Relaxed structures: Immm RbO(001) on Fm-3m MgO(100)

3 cells of RbO(001) on 8 of MgO(100), with [010] along [011]; the film is strained by −0.5% and −4.7% in the plane and +1.8% along its normal. The learned potential PET-MAD placed the film on the substrate, for up to three pairs of terminations. DFT then relaxed up to 6 Å on each side of the interface, with the rest of the substrate held and the rest of the film rigid, and the same atoms of each slab alone.

The interface (72 Mg, 108 O and 36 Rb atoms), relaxed in r2SCAN+rVV10:
216
Lattice="5.9181 0 0 0 11.8363 0 0 0 56" pbc="T T F"
O 1.477 1.479 7.436
O 4.436 1.479 7.436
O 1.477 4.438 7.436
O 4.436 4.438 7.436
O 1.477 7.397 7.436
O 4.436 7.397 7.436
O 1.477 10.357 7.436
O 4.436 10.357 7.436
Mg 2.956 0 7.452
Mg 5.915 0 7.452
Mg 2.956 2.959 7.452
Mg 5.915 2.959 7.452
Mg 2.956 5.918 7.452
Mg 5.915 5.918 7.452
Mg 2.956 8.877 7.452
Mg 5.915 8.877 7.452
Mg 1.477 1.479 9.54
Mg 4.436 1.479 9.54
Mg 1.477 4.439 9.54
Mg 4.436 4.439 9.54
Mg 1.477 7.397 9.54
Mg 4.436 7.397 9.54
Mg 1.477 10.357 9.54
Mg 4.436 10.357 9.54
O 2.956 0 9.559
O 5.915 0 9.559
O 2.956 2.959 9.559
O 5.915 2.959 9.559
O 2.956 5.918 9.559
O 5.915 5.918 9.559
O 2.956 8.877 9.559
O 5.915 8.877 9.559
Mg 2.957 0 11.634
Mg 5.916 0 11.634
Mg 2.957 2.959 11.634
Mg 5.916 2.959 11.634
Mg 2.957 5.918 11.634
Mg 5.916 5.918 11.634
Mg 2.957 8.877 11.634
Mg 5.916 8.877 11.634
O 1.478 1.479 11.652
O 4.437 1.479 11.652
O 1.478 4.438 11.652
O 4.437 4.438 11.652
O 1.478 7.397 11.652
O 4.437 7.397 11.652
O 1.478 10.356 11.652
O 4.437 10.356 11.652
O 0 0 13.734
O 2.959 0 13.734
Mg 1.48 1.48 13.734
Mg 4.439 1.48 13.734
O 0 2.959 13.734
O 2.959 2.959 13.734
Mg 1.48 4.439 13.734
Mg 4.439 4.439 13.734
O 0 5.918 13.734
O 2.959 5.918 13.734
Mg 1.48 7.398 13.734
Mg 4.439 7.398 13.734
O 0 8.877 13.734
O 2.959 8.877 13.734
Mg 1.48 10.357 13.734
Mg 4.439 10.357 13.734
Mg 0 0 15.827
Mg 2.959 0 15.827
O 1.48 1.48 15.827
O 4.439 1.48 15.827
Mg 0 2.959 15.827
Mg 2.959 2.959 15.827
O 1.48 4.439 15.827
O 4.439 4.439 15.827
Mg 0 5.918 15.827
Mg 2.959 5.918 15.827
O 1.48 7.398 15.827
O 4.439 7.398 15.827
Mg 0 8.877 15.827
Mg 2.959 8.877 15.827
O 1.48 10.357 15.827
O 4.439 10.357 15.827
O 0 0 17.919
O 2.959 0 17.919
Mg 1.48 1.48 17.919
Mg 4.439 1.48 17.919
O 0 2.959 17.919
O 2.959 2.959 17.919
Mg 1.48 4.439 17.919
Mg 4.439 4.439 17.919
O 0 5.918 17.919
O 2.959 5.918 17.919
Mg 1.48 7.398 17.919
Mg 4.439 7.398 17.919
O 0 8.877 17.919
O 2.959 8.877 17.919
Mg 1.48 10.357 17.919
Mg 4.439 10.357 17.919
Mg 0 0.001 20.017
Mg 2.96 0.001 20.017
O 1.48 1.48 20.028
O 4.44 1.48 20.028
Mg 0.001 2.959 20.018
Mg 2.96 2.959 20.019
O 1.48 4.438 20.028
O 4.44 4.438 20.028
Mg 0 5.917 20.017
Mg 2.96 5.917 20.018
O 1.479 7.396 20.026
O 4.44 7.396 20.026
Mg 0 8.877 20.015
Mg 2.96 8.877 20.016
O 1.479 10.357 20.025
O 4.44 10.357 20.025
O 0.001 0.001 22.129
O 2.96 0 22.123
Mg 1.477 1.48 22.129
Mg 4.443 1.48 22.129
O 0.001 2.959 22.134
O 2.96 2.959 22.129
Mg 1.478 4.438 22.13
Mg 4.443 4.438 22.13
O 0.001 5.917 22.13
O 2.96 5.917 22.124
Mg 1.477 7.396 22.123
Mg 4.444 7.396 22.123
O 0.001 8.877 22.125
O 2.96 8.877 22.118
Mg 1.476 10.357 22.122
Mg 4.444 10.357 22.122
Mg 0.002 2.957 24.232
Mg 2.961 2.958 24.202
Mg 0.001 5.921 24.227
Mg 2.96 5.925 24.192
Mg 0.001 8.877 24.218
Mg 2.96 8.878 24.178
Mg 0.001 11.832 24.225
Mg 2.96 11.828 24.189
O 1.486 1.476 24.264
O 4.435 1.476 24.265
O 1.486 4.44 24.266
O 4.436 4.44 24.266
O 1.485 7.4 24.253
O 4.436 7.4 24.253
O 1.485 10.354 24.251
O 4.436 10.354 24.251
Rb 2.972 0.93 27.634
Rb 2.965 4.86 27.637
Rb 2.976 8.809 27.636
O 2.234 2.892 29.244
O 3.735 2.893 29.232
O 2.235 6.84 29.24
O 3.735 6.838 29.229
O 2.236 10.784 29.236
O 3.737 10.785 29.226
Rb 0.027 6.87 30.846
Rb 0.029 10.817 30.843
Rb 0.027 2.925 30.851
Rb 2.993 0.917 31.048
Rb 2.993 4.871 31.05
Rb 2.992 8.815 31.046
O 0.783 0.956 32.719
O 5.205 0.955 32.725
O 0.783 4.903 32.72
O 5.205 4.902 32.726
O 0.782 8.848 32.717
O 5.205 8.848 32.723
Rb 2.999 0.957 34.502
Rb 0.037 2.931 34.499
Rb 2.999 4.902 34.502
Rb 0.037 6.876 34.499
Rb 2.999 8.848 34.502
Rb 0.037 10.822 34.499
O 2.248 2.91 36.287
O 3.754 2.955 36.289
O 2.248 6.855 36.287
O 3.754 6.9 36.289
O 2.248 10.8 36.287
O 3.754 10.845 36.289
Rb 2.996 0.958 38.073
Rb 0.04 2.93 38.076
Rb 2.996 4.904 38.073
Rb 0.04 6.875 38.076
Rb 2.996 8.849 38.073
Rb 0.04 10.821 38.076
O 5.207 0.937 39.861
O 0.795 0.982 39.864
O 0.795 4.927 39.864
O 5.207 4.882 39.861
O 5.207 8.828 39.861
O 0.795 8.873 39.864
Rb 0.037 2.931 41.648
Rb 0.037 6.876 41.648
Rb 0.037 10.822 41.648
Rb 2.999 0.957 41.651
Rb 2.999 4.902 41.651
Rb 2.999 8.848 41.651
O 2.245 2.926 43.417
O 3.748 2.93 43.423
O 2.245 6.871 43.417
O 3.748 6.875 43.423
O 2.245 10.817 43.417
O 3.748 10.821 43.423
Rb 0.035 2.919 45.114
Rb 0.035 6.865 45.114
Rb 0.035 10.81 45.114
Rb 2.99 0.953 45.282
Rb 2.99 4.898 45.282
Rb 2.99 8.844 45.282
O 0.786 0.947 46.903
O 5.197 0.947 46.891
O 0.786 4.892 46.903
O 5.197 4.892 46.891
O 0.786 8.838 46.903
O 5.197 8.837 46.891
Rb 0.019 2.922 48.53
Rb 0.019 6.867 48.53
Rb 0.019 10.812 48.53

The strained slab of Immm RbO(001) alone (36 O and 36 Rb atoms), relaxed in r2SCAN+rVV10:
72
Lattice="5.9181 0 0 0 11.8363 0 0 0 34.56" pbc="T T F"
Rb 3 0.951 6.847
Rb 3.006 4.896 6.848
Rb 3.002 8.841 6.847
O 2.255 2.923 8.446
O 3.757 2.922 8.443
O 2.255 6.868 8.446
O 3.757 6.869 8.444
O 2.253 10.814 8.445
O 3.755 10.814 8.441
Rb 0.048 2.932 10.062
Rb 0.048 6.877 10.063
Rb 0.046 10.823 10.061
Rb 3.007 0.95 10.253
Rb 3.008 4.896 10.254
Rb 3.007 8.843 10.253
O 0.796 0.961 11.931
O 5.219 0.961 11.932
O 0.797 4.907 11.932
O 5.219 4.907 11.932
O 0.796 8.853 11.931
O 5.218 8.852 11.932
Rb 3.009 0.962 13.709
Rb 0.048 2.936 13.706
Rb 3.009 4.907 13.709
Rb 0.048 6.881 13.706
Rb 3.009 8.852 13.709
Rb 0.048 10.826 13.706
O 2.258 2.914 15.494
O 3.765 2.959 15.496
O 2.258 6.859 15.494
O 3.765 6.905 15.496
O 2.258 10.805 15.494
O 3.765 10.85 15.496
Rb 3.006 0.963 17.281
Rb 0.05 2.934 17.284
Rb 3.006 4.908 17.281
Rb 0.05 6.88 17.284
Rb 3.006 8.854 17.281
Rb 0.05 10.825 17.284
O 5.217 0.941 19.069
O 0.806 0.987 19.071
O 0.806 4.932 19.071
O 5.217 4.887 19.069
O 5.217 8.832 19.069
O 0.806 8.877 19.071
Rb 3.009 0.962 20.859
Rb 0.048 2.936 20.856
Rb 3.009 4.907 20.859
Rb 0.048 6.881 20.856
Rb 3.009 8.852 20.859
Rb 0.048 10.826 20.856
O 2.256 2.931 22.625
O 3.758 2.934 22.63
O 2.256 6.876 22.625
O 3.758 6.88 22.63
O 2.256 10.821 22.625
O 3.758 10.825 22.63
Rb 0.046 2.924 24.322
Rb 0.046 6.869 24.322
Rb 0.046 10.815 24.322
Rb 3 0.957 24.489
Rb 3 4.903 24.489
Rb 3 8.848 24.489
O 0.797 0.951 26.11
O 5.207 0.951 26.098
O 0.797 4.897 26.11
O 5.207 4.897 26.098
O 0.797 8.842 26.11
O 5.207 8.842 26.098
Rb 0.029 2.926 27.738
Rb 0.029 6.872 27.738
Rb 0.029 10.817 27.738
